Relaxed point defects in K2Sn2O3 (C2/m)

Each is one defect in a periodic cell, named by the atoms that it adds and removes. Nearby atoms may have rearranged, and its site needn't be the most stable one. Unless it was free, the lattice is the bulk crystal's, which may come from another functional.

K in place of one O atom (K17O23Sn16, charge +1), relaxed in r2SCAN:
56
Lattice="-11.7116 0 -0.076 -5.8624 8.3919 5.9488 5.8624 8.3919 -5.9488" pbc="T T T"
K 4.426 8.249 -4.631
Sn -4.443 6.455 -4.5
K -1.362 8.36 -4.404
O -4.307 8.538 -4.447
O 0.02 6.342 -2.99
O -5.872 6.418 -3.028
K -5.849 10.463 -3.032
O 0.003 10.493 -2.995
O -7.373 12.439 -1.653
Sn -7.32 2.125 -1.562
K 1.425 4.294 -1.646
K 1.367 12.62 -1.587
Sn -7.263 14.524 -1.568
Sn -1.378 2.057 -1.468
O -7.491 4.191 -1.545
K -4.588 4.153 -1.515
Sn -7.294 6.249 -1.543
Sn -1.367 6.386 -1.472
Sn -1.362 10.473 -1.465
K -4.334 8.218 -1.401
O -1.593 8.422 -1.407
K 1.314 8.393 -1.434
K -4.433 12.724 -1.367
Sn -7.797 10.578 -0.822
O -5.827 10.367 -0.165
O -11.667 6.213 -0.077
O -11.608 10.633 -0.099
O -11.676 14.644 -0.075
O -5.96 1.958 -0.018
O -5.893 6.375 -0.04
O -5.898 14.724 -0.04
O -11.741 2.218 0.051
Sn -9.767 2.024 0.7
Sn -4.494 2.116 1.424
K -7.164 4.2 1.391
O -4.255 4.165 1.366
K -1.507 4.364 1.374
Sn -4.483 6.2 1.434
Sn -10.27 6.347 1.429
K -12.978 8.437 1.4
O -10.067 8.405 1.418
Sn -10.247 10.469 1.446
Sn -4.477 10.533 1.428
O -4.263 12.587 1.425
Sn -4.47 14.643 1.438
K -13.079 12.563 1.482
K -7.276 8.3 1.602
K -7.194 12.718 1.622
O -11.697 6.21 2.913
O -11.716 10.49 2.916
O -5.87 6.247 2.951
O -5.858 10.494 2.955
K -4.522 8.263 4.294
K -10.351 8.419 4.348
Sn -7.25 6.337 4.465
O -7.452 8.394 4.481

K in place of one O atom (K17O23Sn16, charge +3), relaxed in r2SCAN:
56
Lattice="-11.7116 0 -0.076 -5.8624 8.3919 5.9488 5.8624 8.3919 -5.9488" pbc="T T T"
Sn -4.424 6.512 -4.535
K -1.294 8.307 -4.491
O -4.233 8.625 -4.54
K -7.34 8.242 -4.333
Sn -3.824 10.435 -3.732
O -5.732 10.722 -3.146
O 0.056 6.311 -2.99
O -5.789 6.384 -3.018
O -0.056 10.419 -3.004
K 1.574 4.362 -1.714
O -7.408 4.18 -1.585
Sn -7.23 6.216 -1.558
Sn -7.182 10.585 -1.586
Sn -7.226 2.136 -1.548
K -4.588 4.229 -1.48
Sn -1.365 6.215 -1.516
K 1.361 8.33 -1.491
Sn -1.387 10.291 -1.481
O -7.508 12.6 -1.482
K 1.354 12.587 -1.513
Sn -7.275 14.654 -1.52
O -1.609 8.266 -1.375
K -4.505 12.744 -1.376
K -4.399 8.212 -1.29
K -11.711 1.966 -0.071
O -11.701 14.92 -0.071
O -5.845 1.973 -0.042
O -0.003 5.882 -0.002
O -5.86 6.322 -0.034
O -5.856 10.404 -0.032
O 0.008 10.613 -0.008
O -5.848 14.771 -0.045
K -7.316 8.209 1.241
O -10.141 8.255 1.241
K -7.199 12.744 1.296
K -7.119 4.224 1.401
Sn -10.352 6.212 1.43
K -13.075 8.329 1.389
Sn -10.323 10.274 1.399
K -13.053 12.591 1.434
O -4.191 12.594 1.405
Sn -4.434 14.645 1.442
Sn -4.474 2.128 1.474
O -4.298 4.171 1.506
Sn -4.485 6.206 1.485
Sn -4.517 10.579 1.514
K -13.284 4.362 1.635
O -11.776 6.322 2.902
O -11.659 10.424 2.914
O -5.916 6.365 2.951
O -5.96 10.719 3.074
Sn -7.874 10.453 3.665
K -4.368 8.245 4.263
K -10.409 8.308 4.41
O -7.503 8.604 4.413
Sn -7.271 6.498 4.472

K in place of one O atom (K17O23Sn16, charge -1), loosely relaxed in r2SCAN:
56
Lattice="-11.7116 0 -0.076 -5.8624 8.3919 5.9488 5.8624 8.3919 -5.9488" pbc="T T T"
K -5.186 8.396 -5.058
K -1.423 8.394 -4.399
K 3.895 8.398 -4.158
O -6 6.449 -3.214
O -5.982 10.316 -3.196
O -0.085 6.218 -2.991
O -0.076 10.536 -2.982
K -4.403 8.381 -1.679
K 1.456 4.295 -1.565
Sn -7.247 6.248 -1.585
Sn -7.233 10.529 -1.577
K 1.468 12.475 -1.561
Sn -7.263 2.133 -1.536
O -7.444 4.197 -1.531
Sn -1.461 6.321 -1.469
Sn -1.459 10.452 -1.462
O -7.427 12.578 -1.527
Sn -7.263 14.646 -1.544
Sn -1.258 2.044 -1.414
K -4.513 4.069 -1.416
O -1.621 8.388 -1.442
K -4.509 12.707 -1.419
Sn -1.225 14.737 -1.387
K 1.24 8.388 -1.314
O -11.403 2.35 -0.194
O -5.766 6.385 -0.164
O -11.319 14.482 -0.219
O -5.761 10.391 -0.148
O -5.84 14.796 -0.065
O -5.85 1.993 -0.048
O -0.007 6.2 -0.008
O -0.004 10.599 -0.005
O -4.299 4.214 1.441
K -7.207 4.271 1.419
Sn -10.273 6.286 1.423
Sn -4.466 6.263 1.41
K -12.926 8.395 1.359
O -10.156 8.391 1.386
K -7.371 8.399 1.407
Sn -10.272 10.506 1.442
Sn -4.445 10.51 1.412
K -7.195 12.503 1.418
O -4.284 12.563 1.43
Sn -4.536 2.173 1.495
K -13.187 4.313 1.456
K -13.186 12.479 1.465
Sn -4.542 14.604 1.491
Sn -10.287 2.808 1.562
Sn -10.263 13.981 1.573
O -11.717 6.341 2.928
O -5.916 6.407 2.865
O -11.718 10.444 2.94
O -5.887 10.366 2.877
K -4.348 8.386 4.11
K -10.261 8.387 4.29
O -7.193 8.392 4.919

K in place of one O atom (K17O23Sn16, charge +2, atomic moments summing to 0.6 μB), loosely relaxed in r2SCAN:
56
Lattice="-11.7116 0 -0.076 -5.8624 8.3919 5.9488 5.8624 8.3919 -5.9488" pbc="T T T"
K 4.423 8.232 -4.654
Sn -4.436 6.455 -4.505
O -4.285 8.553 -4.455
K -1.335 8.351 -4.395
O -5.863 6.439 -3.036
O 0.033 6.352 -2.983
K -5.85 10.46 -3.032
O 0.003 10.492 -2.995
K 1.432 4.319 -1.649
O -7.395 12.425 -1.641
K 1.34 12.629 -1.594
Sn -7.272 14.526 -1.562
Sn -7.274 2.163 -1.55
O -7.478 4.206 -1.549
K -4.555 4.179 -1.509
Sn -7.277 6.266 -1.546
Sn -1.364 6.387 -1.474
Sn -1.374 10.464 -1.481
K -4.317 8.21 -1.383
O -1.595 8.42 -1.404
K 1.301 8.378 -1.44
K -4.428 12.744 -1.347
Sn -7.798 10.614 -0.775
O -5.856 10.372 -0.154
O -11.677 6.206 -0.071
O -11.639 10.636 -0.094
O -11.662 14.656 -0.081
O -5.93 1.958 -0.023
O -11.71 2.213 0.038
O -5.882 6.379 -0.046
O -5.913 14.712 -0.034
Sn -9.765 1.987 0.653
Sn -4.482 2.124 1.44
K -7.152 4.214 1.4
O -4.254 4.167 1.364
K -1.526 4.372 1.358
Sn -4.484 6.2 1.437
Sn -10.288 6.331 1.433
K -13.009 8.41 1.394
O -10.079 8.39 1.421
Sn -10.292 10.433 1.433
Sn -4.478 10.539 1.437
O -4.267 12.585 1.429
Sn -4.471 14.643 1.436
K -13.087 12.587 1.469
K -7.281 8.275 1.604
K -7.183 12.749 1.664
O -11.708 6.192 2.92
O -5.884 6.236 2.943
O -11.716 10.49 2.916
O -5.858 10.494 2.955
K -4.536 8.231 4.251
K -10.343 8.398 4.361
Sn -7.25 6.335 4.467
O -7.448 8.394 4.474
Sn -7.239 10.442 4.472

K in place of one Sn atom (K17O24Sn15, charge -1), relaxed in r2SCAN:
56
Lattice="-11.7116 0 -0.076 -5.8624 8.3919 5.9488 5.8624 8.3919 -5.9488" pbc="T T T"
O -4.028 8.132 -4.582
K -6.858 8.584 -4.615
K -1.371 8.316 -4.452
O -5.877 6.253 -3.024
O -0.008 6.284 -2.992
O -0.034 10.504 -3.016
O -5.964 10.562 -2.898
K -4.503 8.445 -1.744
K 1.341 4.176 -1.603
Sn -7.267 2.152 -1.524
K -4.531 4.196 -1.506
Sn -7.259 6.254 -1.537
Sn -1.424 6.332 -1.499
O -1.632 8.382 -1.461
K 1.321 8.375 -1.456
Sn -1.432 10.424 -1.517
Sn -7.326 10.562 -1.472
K 1.395 12.582 -1.523
Sn -7.278 14.664 -1.525
O -7.524 4.195 -1.433
O -7.565 12.649 -1.385
K -4.634 12.567 -1.431
O -0.145 2.343 -0.166
O -5.873 2.007 -0.023
O -0.016 6.203 -0.01
O -5.839 6.388 -0.038
O -5.878 10.375 0.006
O -0.061 10.567 -0.005
O -0.02 14.528 -0.017
O -5.845 14.806 -0.039
K -9.95 2.276 1.392
O -4.231 4.191 1.415
K -7.051 4.282 1.408
Sn -10.345 6.293 1.419
O -10.118 8.332 1.4
K -13.059 8.365 1.375
Sn -10.333 10.401 1.401
Sn -4.452 10.515 1.448
K -7.193 12.554 1.416
O -4.226 12.585 1.417
Sn -10.284 14.584 1.419
Sn -4.45 2.138 1.463
K -13.069 4.069 1.477
Sn -4.423 6.257 1.453
K -7.269 8.401 1.5
K -13.133 12.604 1.457
Sn -4.448 14.632 1.462
O -11.719 6.256 2.927
O -5.835 6.299 2.939
O -11.744 10.482 2.917
O -5.865 10.467 2.899
Sn -7.258 6.341 4.442
K -10.286 8.382 4.368
Sn -7.341 10.462 4.357
O -7.506 8.37 4.47
K -4.601 8.453 4.646

Sn in place of one O atom (K16O23Sn17, charge +2), loosely relaxed in r2SCAN:
56
Lattice="-11.7116 0 -0.076 -5.8624 8.3919 5.9488 5.8624 8.3919 -5.9488" pbc="T T T"
O -3.848 8.395 -5.015
K 4.066 8.352 -4.883
Sn -4.611 6.618 -4.374
K -1.244 8.392 -4.417
O 0.085 6.204 -3.002
O -0.013 10.574 -2.98
O -5.894 7.566 -2.872
Sn -5.991 9.704 -2.702
O -7.155 4.475 -1.899
K 1.497 4.218 -1.654
Sn -7.3 2.392 -1.533
Sn -1.238 6.276 -1.453
Sn -1.357 10.396 -1.454
K -4.513 12.63 -1.52
Sn -7.283 14.63 -1.54
Sn -1.446 14.731 -1.47
K -4.425 4.193 -1.416
Sn -7.226 6.457 -1.421
O -1.368 8.33 -1.41
K 1.35 8.371 -1.399
K 1.312 12.658 -1.443
O -7.533 12.585 -1.341
K -3.929 8.056 -1.036
Sn -7.782 10.638 -0.862
O -5.686 10.155 -0.562
O 0.041 2.092 -0.118
O -5.879 2.177 -0.069
O -11.53 6.049 -0.089
O -11.652 10.654 -0.066
O -5.766 6.355 0.001
O -5.893 14.807 -0.042
O -11.868 14.74 0.098
Sn -10.026 2.022 1.041
O -4.335 12.475 1.245
Sn -4.51 10.459 1.334
K -13.105 4.156 1.412
K -13.007 8.296 1.412
O -10.154 8.376 1.425
K -1.469 12.518 1.412
Sn -4.46 14.536 1.391
Sn -4.496 2.165 1.467
K -7.154 4.231 1.479
O -4.152 4.182 1.484
Sn -10.254 6.316 1.487
Sn -4.427 6.192 1.582
K -7.348 8.242 1.592
Sn -10.402 10.426 1.555
K -7.347 12.802 1.587
O -6.061 10.472 2.658
O -11.75 6.132 2.9
O -11.956 10.251 2.895
O -5.861 6.214 3.04
K -4.538 8.344 4.342
O -7.561 8.387 4.336
Sn -7.275 10.434 4.337
K -10.428 8.42 4.362

Sn in place of one O atom (K16O23Sn17, charge +4), loosely relaxed in r2SCAN:
56
Lattice="-11.7116 0 -0.076 -5.8624 8.3919 5.9488 5.8624 8.3919 -5.9488" pbc="T T T"
Sn -3.691 8.421 -5.713
Sn 1.407 6.277 -4.442
K -7.293 8.399 -4.432
Sn 1.444 10.498 -4.404
K -0.989 8.398 -4.167
O -6.078 6.186 -3.217
O -6.014 10.611 -3.187
O 0.037 6.258 -2.914
O 0.051 10.519 -2.898
K 1.4 4.253 -1.601
K 1.4 12.535 -1.572
Sn -7.336 6.139 -1.508
Sn -1.43 6.341 -1.486
K -4.457 8.406 -1.464
Sn -1.428 10.45 -1.475
Sn -7.347 10.646 -1.534
K -4.52 4.007 -1.364
O -7.578 4.094 -1.42
O -1.611 8.394 -1.415
K 1.332 8.393 -1.383
O -7.575 12.682 -1.425
K -4.554 12.779 -1.381
Sn -7.315 14.713 -1.398
Sn -1.12 1.98 -1.318
Sn -7.293 2.072 -1.337
Sn -1.107 14.831 -1.319
O -5.802 6.29 -0.192
O -5.88 10.449 -0.152
O -11.047 1.542 -0.103
O -11.023 15.291 -0.129
O -5.815 1.929 0.028
O -5.874 14.864 0.018
O -0.085 6.04 0.053
O -0.088 10.682 0.066
O -10.199 8.378 1.337
Sn -4.526 10.632 1.347
O -4.275 4.135 1.403
Sn -4.502 6.138 1.36
K -7.402 8.395 1.449
K -1.447 8.378 1.423
O -4.301 12.638 1.37
K -7.153 4.184 1.503
Sn -10.478 6.354 1.495
Sn -10.501 10.405 1.525
K -7.186 12.606 1.479
Sn -10.309 2.6 1.622
K -13.32 4.372 1.566
K -1.628 12.393 1.643
Sn -10.331 14.226 1.633
O -5.946 6.245 2.881
O -5.953 10.55 2.885
O -11.874 6.418 2.99
O -11.95 10.298 2.992
K -4.538 8.398 3.484
K -10.266 8.377 4.424
O -7.422 8.405 4.383

Sn in place of one O atom (K16O23Sn17, charge -2), loosely relaxed in r2SCAN:
56
Lattice="-11.7116 0 -0.076 -5.8624 8.3919 5.9488 5.8624 8.3919 -5.9488" pbc="T T T"
Sn -3.378 8.32 -4.725
K -7.138 8.379 -4.624
K -0.457 8.413 -4.298
O 0.194 6.191 -2.955
O -6.133 6.277 -3.004
O -6.089 10.535 -3.039
O 0.193 10.622 -2.931
Sn -1.33 6.368 -1.551
K -4.598 8.378 -1.555
Sn -7.193 2.048 -1.479
K 1.352 4.114 -1.509
K -4.596 4.245 -1.507
Sn -7.43 6.158 -1.465
Sn -1.331 10.436 -1.524
Sn -7.407 10.629 -1.506
K -4.602 12.548 -1.535
K 1.37 12.683 -1.486
O -7.568 4.094 -1.403
K -10.308 8.392 -1.403
O -1.308 8.403 -1.357
O -7.548 12.688 -1.393
O -11.704 6.157 -0.065
O -5.936 10.375 -0.073
O -5.697 14.75 -0.072
O -5.696 2.076 -0.034
O -0.315 2.394 -0.039
O -5.945 6.367 -0.029
O -11.726 10.652 -0.037
O -0.435 14.33 0.03
O -4.22 12.474 1.342
Sn -10.52 2.378 1.38
K -7.226 4.107 1.429
O -4.165 4.31 1.388
Sn -10.257 6.286 1.405
Sn -4.525 6.322 1.442
K -12.927 8.384 1.367
O -10.098 8.387 1.39
Sn -10.256 10.49 1.411
Sn -4.554 10.46 1.427
K -7.242 12.692 1.411
Sn -10.592 14.337 1.409
Sn -4.305 14.498 1.435
Sn -4.29 2.287 1.469
K -13.154 4.368 1.492
K -7.376 8.391 1.461
K -13.208 12.387 1.53
O -11.656 6.253 2.915
O -11.638 10.527 2.939
O -5.959 10.538 2.92
O -5.884 6.261 2.974
K -10.288 8.389 4.268
K -4.676 8.43 4.252
Sn -7.431 6.315 4.36
Sn -13.077 6.353 4.448
Sn -7.444 10.468 4.369
O -7.509 8.388 4.459

Sn in place of one O atom (K16O23Sn17, charge +3, atomic moments summing to 0.6 μB), loosely relaxed in r2SCAN:
56
Lattice="-11.7116 0 -0.076 -5.8624 8.3919 5.9488 5.8624 8.3919 -5.9488" pbc="T T T"
Sn -3.831 8.383 -5.675
K -7.337 8.432 -4.451
Sn 1.391 6.3 -4.437
Sn 1.394 10.477 -4.432
Sn -4.548 5.929 -4.237
K -1.083 8.392 -4.172
O -6.196 6.31 -3.186
O -6.051 10.63 -3.162
O 0.025 6.264 -2.906
O 0.017 10.516 -2.911
K 1.421 4.229 -1.597
K 1.399 12.549 -1.553
Sn -7.27 2.063 -1.466
Sn -7.374 6.15 -1.468
Sn -1.422 6.327 -1.451
Sn -7.353 10.642 -1.5
Sn -1.163 1.985 -1.365
K -4.536 3.991 -1.385
O -7.531 4.106 -1.45
K -4.457 8.406 -1.447
O -1.589 8.385 -1.367
K 1.323 8.377 -1.384
Sn -1.4 10.443 -1.428
O -7.569 12.674 -1.415
K -4.56 12.777 -1.374
Sn -7.315 14.715 -1.424
Sn -1.147 14.82 -1.367
O -5.803 6.305 -0.184
O -11.179 1.584 -0.059
O -5.852 10.465 -0.144
O -11.127 15.233 -0.129
O -5.887 1.919 0.028
O -11.768 6.003 -0.014
O -11.722 10.668 -0.008
O -5.899 14.854 0.031
Sn -4.49 6.123 1.348
O -10.188 8.314 1.314
Sn -4.491 10.657 1.349
O -4.279 4.116 1.386
K -13.057 8.396 1.381
K -7.367 8.387 1.435
O -4.264 12.663 1.384
K -7.159 4.149 1.467
Sn -10.432 6.298 1.494
Sn -10.342 10.377 1.476
K -7.202 12.62 1.487
Sn -10.338 2.559 1.642
K -13.32 4.356 1.572
K -13.268 12.418 1.559
O -5.927 6.235 2.868
O -5.897 10.566 2.9
O -11.819 6.376 2.997
O -11.738 10.413 2.979
K -4.482 8.396 3.458
O -7.436 8.401 4.335
K -10.277 8.379 4.414

Sn in place of one O atom (K16O23Sn17, charge +1, atomic moments summing to 0.6 μB), loosely relaxed in r2SCAN:
56
Lattice="-11.7116 0 -0.076 -5.8624 8.3919 5.9488 5.8624 8.3919 -5.9488" pbc="T T T"
O -3.978 8.41 -5.031
K 4.217 8.42 -4.824
Sn -4.571 6.538 -4.478
Sn 1.346 10.512 -4.453
K -1.334 8.373 -4.434
O 0.145 6.233 -3.01
O -5.864 7.237 -2.951
O -0.073 10.555 -2.99
Sn -5.766 9.548 -2.468
O -7.222 4.389 -1.809
K 1.538 4.184 -1.655
Sn -7.279 2.3 -1.551
O -7.559 12.68 -1.624
Sn -1.176 6.237 -1.474
Sn -7.202 6.41 -1.451
K -4.584 12.647 -1.523
K -4.466 4.145 -1.428
O -1.348 8.296 -1.396
K 1.362 8.363 -1.425
Sn -1.4 10.366 -1.45
K 1.221 12.672 -1.427
Sn -7.883 10.724 -1.139
K -3.841 7.841 -0.939
O -5.967 10.487 -0.221
O -5.888 2.097 -0.051
O -0.073 2.147 -0.067
O -11.493 6.047 -0.089
O -5.769 6.302 0.015
O -11.711 10.644 -0.041
O -5.922 14.765 -0.038
O -0.171 14.672 0.108
Sn -10.161 2.04 1.11
Sn -4.548 10.535 1.334
O -4.23 12.549 1.297
K -7.192 4.195 1.435
K -12.958 8.362 1.415
O -10.081 8.405 1.362
Sn -4.429 14.6 1.36
O -4.182 4.137 1.481
K -13.097 4.162 1.48
Sn -10.218 6.348 1.483
K -7.29 8.36 1.52
Sn -10.328 10.455 1.477
K -1.442 12.535 1.459
K -7.238 12.725 1.474
Sn -4.466 6.14 1.622
O -5.932 10.55 2.838
O -11.717 6.283 2.894
O -11.805 10.333 2.92
O -5.941 6.184 3.016
O -7.537 8.41 4.331
K -4.591 8.401 4.323
Sn -13.151 6.319 4.368
K -10.378 8.432 4.355
Sn -7.312 10.47 4.353
Sn -7.37 6.36 4.467

Sn in place of one O atom (K16O23Sn17, charge -1, atomic moments summing to 0.5 μB), loosely relaxed in r2SCAN:
56
Lattice="-11.7116 0 -0.076 -5.8624 8.3919 5.9488 5.8624 8.3919 -5.9488" pbc="T T T"
Sn -3.382 8.318 -4.756
K -7.144 8.381 -4.612
K -0.433 8.41 -4.286
O 0.189 6.173 -2.96
O -6.072 6.307 -2.981
O -6.048 10.506 -3.032
O 0.196 10.631 -2.932
Sn -1.335 6.358 -1.568
K -4.569 8.376 -1.575
Sn -7.197 2.074 -1.459
K 1.371 4.133 -1.524
K -4.592 4.228 -1.481
Sn -7.412 6.178 -1.466
O -1.39 8.404 -1.465
Sn -1.332 10.449 -1.54
Sn -7.389 10.606 -1.508
K -4.593 12.555 -1.521
K 1.384 12.672 -1.495
Sn -7.211 14.714 -1.481
O -7.553 4.119 -1.408
K -10.331 8.393 -1.405
O -7.532 12.661 -1.396
O -5.932 10.343 -0.073
O -5.687 14.746 -0.073
O -5.69 2.08 -0.031
O -0.249 2.383 -0.048
O -0.027 6.18 0.008
O -5.952 6.394 -0.021
O -0.04 10.624 0.04
O -0.361 14.354 0.02
O -4.227 12.458 1.334
Sn -10.536 2.436 1.394
K -7.203 4.148 1.434
O -4.176 4.327 1.391
Sn -10.293 6.3 1.411
Sn -4.527 6.339 1.444
K -12.972 8.387 1.353
O -10.116 8.384 1.389
Sn -4.549 10.444 1.424
Sn -10.288 10.472 1.425
K -7.224 12.65 1.413
Sn -10.607 14.277 1.435
Sn -4.304 14.48 1.436
Sn -4.286 2.306 1.471
K -13.178 4.374 1.486
K -7.388 8.394 1.463
K -13.228 12.374 1.522
O -11.708 6.276 2.911
O -11.689 10.502 2.938
O -5.952 10.516 2.921
O -5.88 6.288 2.981
K -10.291 8.391 4.287
K -4.686 8.435 4.256
Sn -7.412 6.324 4.371
Sn -7.418 10.466 4.379
O -7.498 8.394 4.487

Sn in place of one K atom (K15O24Sn17, charge +1), loosely relaxed in r2SCAN:
56
Lattice="-11.7116 0 -0.076 -5.8624 8.3919 5.9488 5.8624 8.3919 -5.9488" pbc="T T T"
Sn 4.807 8.39 -4.925
O -4.61 8.392 -4.554
K -1.366 8.393 -4.452
O -5.621 6.054 -2.955
O 0.054 6.34 -2.991
O 0.033 10.451 -2.997
O -5.615 10.732 -2.949
K 1.452 4.251 -1.592
Sn -7.186 6.219 -1.615
Sn -7.178 10.571 -1.607
K 1.454 12.533 -1.591
Sn -7.272 14.656 -1.552
Sn -7.271 2.133 -1.546
O -7.493 4.181 -1.508
Sn -1.375 6.347 -1.523
K -4.443 8.387 -1.54
O -1.635 8.393 -1.463
K 1.405 8.396 -1.496
Sn -1.382 10.44 -1.514
O -7.492 12.608 -1.508
K -4.508 4.119 -1.445
K -4.501 12.661 -1.444
O -5.886 1.99 -0.036
O -0.008 6.15 -0.001
O -5.91 6.384 0
O -5.903 10.386 0.007
O 0.011 10.637 -0.012
O -5.898 14.804 -0.032
O -0.223 1.959 0.15
O -0.218 14.823 0.145
O -10.067 8.388 1.34
Sn -10.301 2.084 1.39
Sn -4.447 2.128 1.436
K -7.175 4.177 1.367
O -4.259 4.195 1.442
Sn -4.46 6.241 1.445
Sn -10.316 6.341 1.416
K -13.043 8.387 1.356
K -7.279 8.389 1.382
Sn -10.319 10.433 1.422
K -7.173 12.601 1.368
O -4.257 12.576 1.444
Sn -4.448 14.644 1.426
Sn -10.295 14.698 1.392
K -13.157 4.234 1.493
Sn -4.455 10.531 1.454
K -13.156 12.545 1.491
O -11.708 6.335 2.919
O -11.727 10.438 2.91
O -5.809 6.345 3.029
O -5.812 10.441 3.033
Sn -7.302 6.313 4.396
K -10.36 8.391 4.386
K -4.481 8.39 4.406
Sn -7.305 10.47 4.399
O -7.473 8.39 4.736

One K vacancy (K31O48Sn32, charge -1), relaxed in r2SCAN:
111
Lattice="-11.7116 8.3919 -0.076 11.7116 8.3919 0.076 0.0132 8.3919 -11.9736" pbc="T T T"
K -7.162 12.59 -10.559
O -4.232 12.593 -10.559
Sn -10.287 14.757 -10.563
O -9.996 16.783 -10.567
O -4.233 20.977 -10.558
Sn 1.426 10.418 -10.489
Sn -4.427 10.535 -10.521
K 4.549 12.586 -10.483
Sn -4.425 14.634 -10.521
Sn 1.419 14.74 -10.483
K -7.232 16.785 -10.472
K -1.308 16.783 -10.518
O 1.634 16.785 -10.525
Sn 1.418 18.831 -10.484
Sn -4.426 18.936 -10.52
K -1.375 12.548 -10.448
Sn 7.283 14.642 -10.444
K 4.47 16.785 -10.396
K -1.377 21.022 -10.447
O -5.849 10.495 -9.018
O -5.828 14.69 -9.015
O 0.012 14.7 -8.985
O -5.829 18.879 -9.015
O 0.01 18.868 -8.985
O 0.123 10.632 -8.926
O 5.861 14.682 -8.942
O 0.122 22.935 -8.925
K 1.41 8.391 -7.582
K -4.423 12.58 -7.574
Sn -7.242 10.438 -7.514
Sn -1.361 10.538 -7.529
K 7.288 12.595 -7.498
Sn -1.392 14.63 -7.481
Sn 10.349 14.637 -7.452
Sn -7.241 14.737 -7.518
K -4.513 16.785 -7.48
K 1.418 16.784 -7.521
Sn -1.393 18.936 -7.479
O 4.272 8.392 -7.397
Sn 4.472 10.439 -7.442
O -1.615 12.592 -7.435
K 1.351 12.608 -7.434
O 10.095 12.582 -7.358
Sn 4.468 14.739 -7.437
O 4.262 16.784 -7.4
K 7.234 16.785 -7.436
K 1.351 20.96 -7.434
O -0.004 6.392 -5.979
O -0.001 10.39 -5.981
O -5.835 10.582 -6.024
O -5.836 14.591 -6.025
O 0.012 14.779 -5.992
O 0.015 18.789 -5.993
O 5.874 10.586 -5.947
O 5.877 14.596 -5.949
K -7.166 8.393 -4.57
O -4.231 8.394 -4.572
Sn -10.32 10.551 -4.551
O -10.081 12.596 -4.615
O -4.24 16.785 -4.582
K -1.317 4.207 -4.543
Sn 1.41 6.248 -4.506
Sn -4.432 6.347 -4.535
K -1.395 8.392 -4.468
K 4.544 8.392 -4.494
Sn -4.43 10.441 -4.536
Sn 7.275 10.438 -4.455
Sn 1.411 10.536 -4.506
K -7.254 12.588 -4.484
K -1.317 12.575 -4.545
O 1.63 12.58 -4.538
Sn 1.39 14.625 -4.475
Sn -4.437 14.74 -4.531
K 4.457 12.59 -4.408
K -1.4 16.785 -4.437
O -0.033 2.155 -3.003
O -5.834 6.291 -3.034
O 0.01 6.307 -2.995
O 5.868 6.301 -2.956
O -5.832 10.497 -3.033
O 0.01 10.476 -2.996
O 5.867 10.483 -2.956
O -0.038 14.625 -3.003
K 1.424 4.207 -1.551
K -4.438 8.392 -1.581
K 1.424 12.575 -1.551
Sn -7.247 6.243 -1.534
Sn 4.46 6.244 -1.457
Sn -1.398 6.346 -1.497
O -1.615 8.391 -1.457
K 1.328 8.392 -1.46
K 7.321 8.392 -1.477
O 10.15 8.391 -1.534
Sn -1.398 10.436 -1.499
Sn -7.247 10.541 -1.533
Sn 4.459 10.54 -1.457
K -4.518 12.596 -1.487
Sn -1.39 2.024 -1.434
O 4.264 4.195 -1.425
O 4.264 12.589 -1.426
K 7.194 12.581 -1.412
Sn -1.393 14.758 -1.432
K 1.306 16.783 -1.411
O 0.098 2.266 -0.059
O 0.098 14.518 -0.06
O 0.003 6.218 -0.004
O -5.839 6.386 -0.044
O 5.85 6.383 0.038
O -5.839 10.399 -0.045
O 5.851 10.404 0.038
O 0 10.566 -0.002
